Relaxed structures from a DFT study of a Ge dangling bond (backed by three Si) near the interface of SiO2 on relaxed Si0.75Ge0.25(001)

They can include metastable forms and reference structures, such as a clean host or a free molecule. Learned potentials proposed many of the starting structures, and made any amorphous part.

A reaction's end (Ge24H5O72Si112, net moment 1 μB), relaxed in r2SCAN:
213
Lattice="10.9898 0 0 0 10.9898 0 0.0872 0.6446 30.3031" pbc="T T T"
O 10.399 5.364 0.041
O 10.83 0.417 0.299
Si 6.529 6.281 0.314
Ge 1.596 7.296 0.428
O 3.377 10.994 0.385
Ge 6.512 1.189 0.561
Si 4.646 4.726 0.587
O 5.093 9.187 0.759
Si 9.815 10.2 0.777
Si 0.878 1.565 0.857
Si 9.4 4.383 0.861
Si 2.647 0.419 1.834
Si 2.812 5.721 1.795
Si 5.523 2.958 1.896
Si 0.061 8.506 1.891
Si 8.144 0.223 2.043
Si 8.027 5.797 2.092
Si 5.643 8.337 2.054
Si 10.767 3.047 2.189
Si 9.585 7.175 3.248
Si 1.464 9.832 3.238
Si 4.082 1.665 3.253
Si 1.405 4.388 3.251
Si 4.063 7.085 3.282
Si 6.843 4.262 3.393
Si 6.908 9.78 3.403
Si 9.462 1.601 3.458
Ge 10.96 5.743 4.629
Ge 5.434 0.22 4.655
Ge 10.984 0.174 4.653
Si 2.741 3.012 4.657
Ge 5.415 5.672 4.693
Si 2.756 8.484 4.675
Si 8.3 8.473 4.743
Si 8.2 2.993 4.823
Ge 1.381 1.608 6.057
Ge 6.821 1.588 6.14
Si 4.063 4.323 6.119
Si 9.623 4.355 6.099
Ge 1.358 7.128 6.078
Ge 6.881 7.071 6.075
Si 4.099 9.822 6.077
Si 9.634 9.82 6.125
Si 5.484 8.473 7.439
Si 2.753 0.201 7.454
Si 8.255 0.201 7.469
Si 5.442 2.974 7.498
Si 10.983 2.975 7.452
Si 2.718 5.712 7.462
Si 8.253 5.695 7.476
Si 10.977 8.471 7.505
Si 4.091 1.587 8.834
Si 9.616 1.596 8.81
Si 1.376 4.316 8.815
Si 6.884 4.307 8.823
Si 4.106 7.099 8.791
Si 9.591 7.089 8.835
Si 1.401 9.817 8.834
Si 6.878 9.813 8.803
Si 2.756 2.976 10.187
Si 8.272 2.954 10.188
Ge 5.47 5.692 10.173
Ge 10.957 5.664 10.196
Si 2.778 8.454 10.197
Si 8.229 8.467 10.18
Ge 5.496 11.188 10.2
Ge 10.993 11.194 10.206
Ge 1.417 1.62 11.624
Ge 6.915 1.602 11.624
Si 4.111 4.31 11.584
Si 9.604 4.28 11.612
Ge 1.404 7.042 11.588
Ge 6.869 7.085 11.591
Si 4.137 9.798 11.593
Si 9.591 9.797 11.56
Si 8.237 5.662 12.942
Si 10.941 8.41 12.893
Si 5.516 3.022 12.97
Si 11.004 2.98 13.019
Si 2.756 5.622 12.996
Si 5.469 8.432 12.989
Si 2.827 11.196 12.956
Si 8.297 11.164 12.981
Si 1.354 9.793 14.144
Si 4.227 1.607 14.314
Si 9.635 1.599 14.341
Si 9.628 6.981 14.276
Si 4.062 7.05 14.328
Si 6.94 9.741 14.296
Si 1.422 4.273 14.444
Si 6.846 4.413 14.381
Si 8.268 3.022 15.647
Si 2.624 8.429 15.566
Si 8.315 8.363 15.643
Ge 0.059 11.147 15.646
Ge 5.653 11.171 15.665
Si 2.81 2.838 15.778
Ge 11.025 5.722 15.806
Ge 5.442 5.818 15.829
Ge 3.728 10.146 16.726
Si 10.101 9.324 16.825
Si 1.992 0.826 16.866
Si 7.101 1.562 17.009
Si 0.859 7.691 16.953
Si 4.191 4.236 17.134
Ge 9.74 4.137 17.193
Si 6.899 7.234 17.171
H 10.764 3.078 17.627
O 8.346 0.93 17.908
O 7.532 6.1 18.15
O 6.355 8.396 18.211
H 3.935 9.735 18.175
Si 5.475 2.607 18.291
O 3.267 5.039 18.275
O 9.706 9.713 18.384
O 1.822 0.686 18.531
O 1.09 7.585 18.6
O 4.315 1.51 18.686
Si 8.737 5.397 18.968
Si 8.855 10.909 19.062
Si 2.888 1.497 19.448
O 0.871 5.128 19.424
O 2.208 2.943 19.493
Si 2.353 4.52 19.514
O 9.748 6.571 19.485
O 6.144 3.048 19.702
Si 0.361 6.64 19.694
Si 6.51 9.037 19.692
O 7.511 10.3 19.731
O 9.806 0.673 20.151
O 5.053 9.533 20.228
O 8.096 4.68 20.286
Si 6.646 4.135 20.77
O 5.557 5.328 20.796
O 7.063 7.948 20.776
O 3.183 1.005 20.947
O 2.971 4.898 20.951
O 3.858 7.321 20.974
O 0.751 7.083 21.193
Si 4.18 5.817 21.464
Si 4.271 8.804 21.454
Si 10.327 11.268 21.639
O 9.918 9.72 21.835
O 2.953 9.6 21.907
O 0.921 11.376 21.962
Si 2.511 11.145 22.138
O 6.726 3.395 22.193
Si 6.823 7.935 22.383
O 9.542 1.166 22.72
O 5.369 8.626 22.659
Si 0.611 6.792 22.772
O 6.894 6.418 22.921
O 11.049 5.313 23.112
O 4.219 5.713 23.077
O 7.946 8.735 23.197
Si 9.525 9.007 23.224
O 10.484 7.75 23.399
O 2.01 7.019 23.542
O 3.082 0.569 23.591
Si 6.432 3.024 23.737
O 5.012 2.301 23.945
O 9.595 3.415 23.916
Si 9.105 1.912 24.073
O 7.503 1.916 24.212
Si 10.088 4.865 24.334
Si 3.24 6.252 24.255
Si 7.205 5.882 24.423
O 9.778 9.909 24.504
O 6.561 4.404 24.59
O 8.805 5.818 24.573
Si 3.942 1.362 24.712
O 2.749 4.984 25.112
O 4.006 7.288 25.222
O 9.71 1.284 25.435
O 2.924 2.378 25.447
O 6.604 6.946 25.489
O 10.913 4.825 25.716
Si 10.152 10.764 25.782
O 4.617 11.39 25.851
O 0.759 10.719 26.032
Si 3.12 3.814 26.147
Si 5.252 7.444 26.247
O 4.609 3.995 26.741
O 5.3 8.987 26.745
O 9.41 10.146 27.086
Si 4.504 10.355 27.12
Si 10.594 4.832 27.294
O 2.929 10.033 27.327
O 2.209 3.873 27.459
O 9.042 5.196 27.545
O 5.066 6.471 27.526
Si 1.525 10.795 27.457
O 1.684 1.339 27.89
O 10.804 3.344 27.935
Si 5.167 4.904 27.953
O 0.546 5.972 27.977
O 6.667 4.322 28.144
Si 1.314 2.844 28.305
Si 10.028 9.598 28.479
O 10.046 7.995 28.628
O 0.605 10.042 28.55
O 5.019 10.933 28.568
Si 7.98 5.036 28.741
Si 0.167 6.948 29.22
O 7.509 6.477 29.279
O 4.37 4.795 29.365
H 7.29 2.262 29.585
O 9.214 10.259 29.705
O 1.585 3.018 29.878
O 8.623 4.224 30.007
H 6.187 8.227 30.072
H 2.705 8.953 30.223
Si 4.959 11.192 30.197

A reaction's end (Ge24H5O72Si112, net moment 1 μB), relaxed in HSE06:
213
Lattice="10.9898 0 0 0 10.9898 0 0.0872 0.6446 30.3031" pbc="T T T"
O 10.568 5.237 0.106
O 10.921 0.36 0.336
O 5.35 9.127 0.421
O 3.537 10.964 0.411
Ge 6.617 1.21 0.552
Ge 1.669 7.267 0.551
Si 4.691 4.714 0.726
Si 6.575 6.256 0.744
Si 0.953 1.54 0.825
Si 9.87 10.186 0.812
Si 9.476 4.354 0.915
H 3.107 8.734 1.262
Si 5.81 8.234 1.728
Si 2.74 0.436 1.807
Si 5.6 2.91 1.946
Si 2.884 5.705 1.912
Si 0.113 8.497 1.947
H 3.339 8.915 1.971
Si 8.209 0.215 2.065
Si 10.831 2.973 2.195
Si 8.204 5.664 2.289
Si 4.151 1.625 3.279
Si 1.449 4.335 3.286
Si 4.239 7.102 3.253
Si 9.683 7.156 3.346
Si 6.952 9.673 3.287
Si 1.529 9.858 3.255
Si 9.528 1.561 3.493
Si 6.927 4.152 3.485
Ge 5.5 0.116 4.609
Si 2.863 8.468 4.648
Ge 0.048 0.143 4.686
Si 2.798 2.967 4.676
Ge 5.501 5.633 4.701
Ge 0.052 5.699 4.681
Si 8.33 8.453 4.744
Si 8.277 2.909 4.897
Ge 6.867 1.487 6.141
Ge 1.433 1.579 6.082
Si 4.123 4.292 6.117
Si 9.682 4.321 6.135
Ge 6.939 7.04 6.092
Ge 1.462 7.103 6.069
Si 4.159 9.79 6.088
Si 9.671 9.789 6.133
Si 5.535 8.44 7.447
Si 2.811 0.172 7.458
Si 0.052 2.948 7.475
Si 5.497 2.922 7.477
Si 2.791 5.681 7.468
Si 8.31 5.668 7.49
Si 0.051 8.436 7.483
Si 8.307 11.142 7.496
Si 4.139 1.564 8.832
Si 9.662 1.571 8.815
Si 1.433 4.297 8.817
Si 6.93 4.27 8.808
Si 4.158 7.073 8.798
Si 9.651 7.067 8.828
Si 1.448 9.79 8.824
Si 6.924 9.775 8.815
Si 8.315 2.934 10.18
Si 2.805 2.954 10.182
Ge 11.007 5.643 10.19
Ge 5.52 5.661 10.164
Si 2.819 8.43 10.189
Si 8.282 8.438 10.177
Ge 0.051 11.168 10.2
Ge 5.54 11.164 10.194
Ge 1.455 1.604 11.617
Ge 6.952 1.588 11.611
Si 4.149 4.295 11.574
Si 9.641 4.269 11.599
Ge 1.438 7.029 11.582
Ge 6.911 7.064 11.584
Si 4.17 9.782 11.581
Si 9.629 9.78 11.551
Si 8.28 5.65 12.933
Si 10.971 8.397 12.883
Si 2.861 11.176 12.945
Si 0.043 2.971 13.002
Si 5.55 3.009 12.95
Si 2.788 5.609 12.979
Si 5.501 8.421 12.974
Si 8.333 11.153 12.961
Si 1.378 9.781 14.13
Si 4.255 1.599 14.287
Si 9.656 1.595 14.318
Si 6.876 4.402 14.349
Si 4.079 7.048 14.305
Si 9.653 6.984 14.271
Si 6.971 9.741 14.275
Si 1.441 4.274 14.42
Si 8.287 3.015 15.619
Si 2.639 8.42 15.554
Si 8.337 8.375 15.63
Ge 0.08 11.144 15.615
Ge 5.681 11.176 15.642
Si 2.826 2.83 15.728
Ge 0.058 5.726 15.794
Ge 5.469 5.809 15.78
Ge 3.748 10.15 16.686
Si 2.014 0.828 16.822
Si 10.117 9.345 16.825
Si 7.108 1.583 16.996
Si 0.869 7.702 16.955
Si 4.197 4.234 17.064
Si 6.896 7.245 17.127
Ge 9.754 4.132 17.162
H 10.764 3.067 17.611
O 8.339 0.969 17.919
O 7.546 6.114 18.089
H 3.94 9.749 18.139
O 3.271 5.065 18.179
O 6.318 8.381 18.174
Si 5.457 2.625 18.253
O 9.721 9.771 18.372
O 1.837 0.692 18.484
O 1.087 7.592 18.605
O 4.331 1.499 18.656
Si 8.731 5.402 18.917
Si 8.831 10.931 19.06
O 0.867 5.111 19.308
Si 2.896 1.511 19.398
O 2.238 2.964 19.388
Si 2.361 4.538 19.411
O 9.747 6.561 19.446
Si 6.456 9.05 19.642
O 6.06 3.138 19.664
Si 0.357 6.605 19.657
O 7.478 10.29 19.672
O 9.714 0.692 20.204
O 8.057 4.713 20.227
O 5.003 9.577 20.157
Si 6.61 4.194 20.732
O 2.965 4.93 20.845
O 6.98 7.982 20.755
O 3.146 1.063 20.916
O 5.531 5.387 20.854
O 3.803 7.382 20.891
O 0.743 6.93 21.185
Si 4.11 5.887 21.415
Si 4.198 8.867 21.378
Si 10.276 11.308 21.68
O 2.88 9.664 21.832
O 0.87 0.497 21.933
O 9.973 9.74 21.875
O 6.772 3.427 22.132
Si 2.451 11.209 22.097
Si 6.733 8.037 22.359
O 5.27 8.709 22.602
Si 0.44 6.664 22.744
O 9.473 1.151 22.799
O 6.836 6.548 22.946
O 4.034 5.842 23.021
O 10.929 5.175 23.127
O 10.137 7.519 23.145
O 7.835 8.923 23.112
Si 9.44 8.946 23.162
O 2.995 0.613 23.563
Si 6.368 3.075 23.65
O 1.758 7.003 23.625
O 5.021 2.211 23.742
Si 9.085 1.848 24.2
Si 3.096 6.33 24.247
O 7.515 2.144 24.266
O 9.908 3.203 24.329
Si 10.03 4.787 24.421
Si 7.035 5.872 24.399
O 6.223 4.471 24.464
O 8.595 5.515 24.53
Si 3.945 1.392 24.618
O 9.848 9.583 24.55
O 2.763 5.045 25.147
O 3.893 7.398 25.159
O 3.041 2.463 25.408
O 9.421 0.954 25.491
O 6.482 6.928 25.504
O 4.639 11.425 25.736
O 10.804 5.17 25.777
Si 10.066 10.514 25.806
O 0.673 10.633 26.014
Si 3.146 3.871 26.171
Si 5.127 7.519 26.206
O 5.229 9.062 26.685
O 4.583 4.081 26.872
Si 4.493 10.464 27.046
O 9.393 9.871 27.129
O 2.914 10.235 27.306
O 2.137 3.867 27.403
Si 10.549 5.092 27.358
Si 1.436 10.834 27.421
O 4.87 6.61 27.518
O 9.058 5.604 27.733
O 1.364 1.402 27.776
O 10.696 3.569 27.929
Si 5.123 5.086 28.012
O 0.639 6.111 28.024
O 6.683 4.696 28.148
Si 1.164 2.918 28.241
O 5.062 11.09 28.447
O 0.623 9.996 28.539
Si 10.049 9.537 28.565
Si 7.933 5.404 28.868
O 10.066 7.978 28.925
Si 0.258 6.947 29.357
O 4.421 4.939 29.463
O 7.383 6.792 29.538
H 7.424 2.38 29.624
O 9.249 10.313 29.726
O 1.525 3.007 29.803
O 8.527 4.454 30.055
Si 5.087 11.224 30.089

A reaction's end (Ge24H5O72Si112, net moment 1 μB), relaxed in HSE06:
213
Lattice="10.9898 0 0 0 10.9898 0 0.0872 0.6446 30.3031" pbc="T T T"
H 2.741 8.338 0.056
O 5.841 9.271 0.056
O 10.64 5.279 0.197
O 10.955 0.335 0.353
Ge 6.67 1.314 0.526
O 3.713 10.789 0.453
Ge 1.737 7.322 0.585
Si 1.024 1.49 0.817
Si 4.674 4.734 0.755
Si 6.509 6.316 0.784
Si 9.874 10.186 0.819
Si 9.503 4.385 0.931
Si 5.76 8.445 1.486
Si 2.834 0.34 1.767
Si 2.854 5.681 1.938
H 4.303 8.543 1.857
Si 5.609 2.935 1.958
Si 0.117 8.493 1.959
Si 8.192 0.208 2.058
Si 10.851 2.931 2.173
Si 8.185 5.691 2.283
Si 6.899 9.654 3.25
Si 1.585 9.807 3.235
Si 4.166 1.602 3.262
Si 1.431 4.305 3.291
Si 9.69 7.145 3.345
Si 9.551 1.521 3.479
Si 6.956 4.146 3.495
Si 4.141 6.897 3.471
Ge 5.503 0.104 4.608
Ge 0.089 0.109 4.666
Si 2.804 2.94 4.664
Ge 0.046 5.677 4.686
Si 2.855 8.433 4.693
Si 8.311 8.448 4.707
Ge 5.54 5.538 4.809
Si 8.305 2.876 4.887
Ge 6.877 1.468 6.138
Ge 1.441 1.558 6.079
Si 9.683 4.298 6.14
Ge 6.956 7.038 6.105
Ge 1.444 7.071 6.097
Si 4.168 9.777 6.097
Si 9.673 9.767 6.106
Si 4.114 4.217 6.168
Si 0.059 2.927 7.475
Si 5.505 2.87 7.509
Si 8.314 5.65 7.497
Si 2.792 5.653 7.481
Si 0.03 8.415 7.49
Si 5.541 8.426 7.456
Si 2.812 11.141 7.464
Si 8.32 11.123 7.485
Si 9.666 1.552 8.814
Si 1.435 4.271 8.828
Si 6.929 4.252 8.813
Si 9.648 7.044 8.843
Si 4.161 7.054 8.801
Si 1.441 9.769 8.822
Si 6.936 9.759 8.816
Si 4.141 1.523 8.855
Si 2.809 2.93 10.191
Si 8.319 2.917 10.18
Ge 5.522 5.644 10.17
Ge 11.011 5.622 10.197
Si 2.816 8.412 10.188
Si 8.281 8.419 10.184
Ge 5.548 11.133 10.207
Ge 0.052 11.151 10.202
Ge 1.454 1.585 11.623
Ge 6.954 1.573 11.611
Si 4.149 4.279 11.577
Si 9.641 4.251 11.603
Ge 1.439 7.013 11.584
Ge 6.908 7.05 11.591
Si 4.169 9.758 11.586
Si 9.63 9.765 11.553
Si 5.552 2.995 12.95
Si 8.282 5.638 12.935
Si 10.972 8.382 12.884
Si 2.861 11.159 12.948
Si 0.043 2.956 13.006
Si 2.788 5.595 12.979
Si 5.499 8.405 12.982
Si 8.334 11.14 12.961
Si 1.377 9.764 14.133
Si 4.255 1.587 14.285
Si 9.655 1.581 14.319
Si 6.876 4.391 14.347
Si 4.075 7.034 14.307
Si 9.652 6.974 14.275
Si 6.97 9.734 14.276
Si 1.439 4.264 14.42
Si 8.288 3.006 15.616
Si 2.636 8.406 15.559
Si 8.339 8.371 15.631
Ge 0.077 11.13 15.613
Ge 5.681 11.169 15.643
Si 2.827 2.822 15.723
Ge 0.06 5.719 15.797
Ge 5.47 5.799 15.774
Ge 3.747 10.142 16.681
Si 2.014 0.819 16.809
Si 10.116 9.338 16.835
Si 7.106 1.581 16.994
Si 0.869 7.694 16.965
Si 4.196 4.231 17.058
Si 6.889 7.242 17.117
Ge 9.754 4.122 17.158
H 10.761 3.056 17.612
O 8.334 0.962 17.915
O 7.548 6.114 18.074
H 3.933 9.746 18.136
Si 5.456 2.627 18.249
O 3.273 5.069 18.169
O 6.301 8.372 18.165
O 9.72 9.772 18.381
O 1.836 0.686 18.471
O 4.335 1.49 18.634
O 1.089 7.583 18.615
Si 8.728 5.4 18.904
Si 8.817 10.927 19.062
O 0.866 5.098 19.294
Si 2.9 1.506 19.376
O 2.248 2.961 19.364
Si 2.363 4.534 19.399
O 9.747 6.555 19.436
Si 6.438 9.042 19.633
O 6.034 3.149 19.669
Si 0.355 6.588 19.659
O 7.462 10.28 19.661
O 4.986 9.574 20.148
O 9.678 0.701 20.213
O 8.046 4.718 20.209
Si 6.601 4.209 20.725
O 6.958 7.974 20.747
O 2.963 4.923 20.835
O 3.154 1.059 20.892
O 5.522 5.402 20.862
O 3.776 7.386 20.882
O 0.735 6.886 21.192
Si 4.093 5.895 21.412
Si 4.178 8.87 21.37
Si 10.261 11.332 21.684
O 2.865 9.675 21.83
O 0.861 0.523 21.889
O 9.971 9.765 21.896
O 6.793 3.454 22.126
Si 2.436 11.225 22.07
Si 6.715 8.04 22.351
O 5.25 8.705 22.593
O 9.489 1.191 22.814
Si 0.411 6.646 22.753
O 4.008 5.864 23.019
O 6.835 6.559 22.955
O 10.096 7.506 23.101
O 7.814 8.944 23.087
O 10.902 5.164 23.17
Si 9.418 8.942 23.154
O 2.957 0.662 23.532
Si 6.361 3.097 23.633
O 1.723 7.005 23.637
O 4.998 2.254 23.678
Si 9.062 1.851 24.223
O 7.49 2.148 24.257
Si 3.074 6.349 24.25
O 9.877 3.207 24.422
Si 7.019 5.887 24.413
O 6.21 4.484 24.462
Si 10.009 4.794 24.475
Si 3.936 1.429 24.564
O 8.578 5.532 24.569
O 9.819 9.531 24.565
O 2.76 5.062 25.154
O 3.867 7.426 25.158
O 3.067 2.484 25.411
O 9.364 0.911 25.491
O 6.451 6.946 25.508
O 4.657 11.427 25.627
O 10.792 5.205 25.819
Si 10.038 10.483 25.805
O 0.646 10.63 25.982
Si 3.147 3.891 26.178
Si 5.101 7.552 26.207
O 5.209 9.099 26.675
O 4.574 4.118 26.898
Si 4.492 10.528 26.971
O 9.399 9.828 27.14
O 2.913 10.316 27.25
O 2.117 3.872 27.392
Si 10.541 5.147 27.403
Si 1.418 10.859 27.381
O 4.843 6.652 27.527
O 1.277 1.423 27.732
O 9.056 5.693 27.758
O 10.681 3.625 27.986
Si 5.115 5.133 28.029
O 0.654 6.137 28.076
Si 1.141 2.934 28.238
O 6.682 4.761 28.16
O 5.058 11.265 28.314
O 0.646 9.995 28.51
Si 10.074 9.533 28.576
Si 7.921 5.487 28.887
O 10.106 7.992 29.008
Si 0.319 6.975 29.423
O 4.419 4.979 29.483
O 7.329 6.845 29.576
H 7.564 2.507 29.667
O 9.275 10.337 29.717
O 1.567 2.967 29.789
Si 5.229 11.321 29.946
O 8.56 4.537 30.048
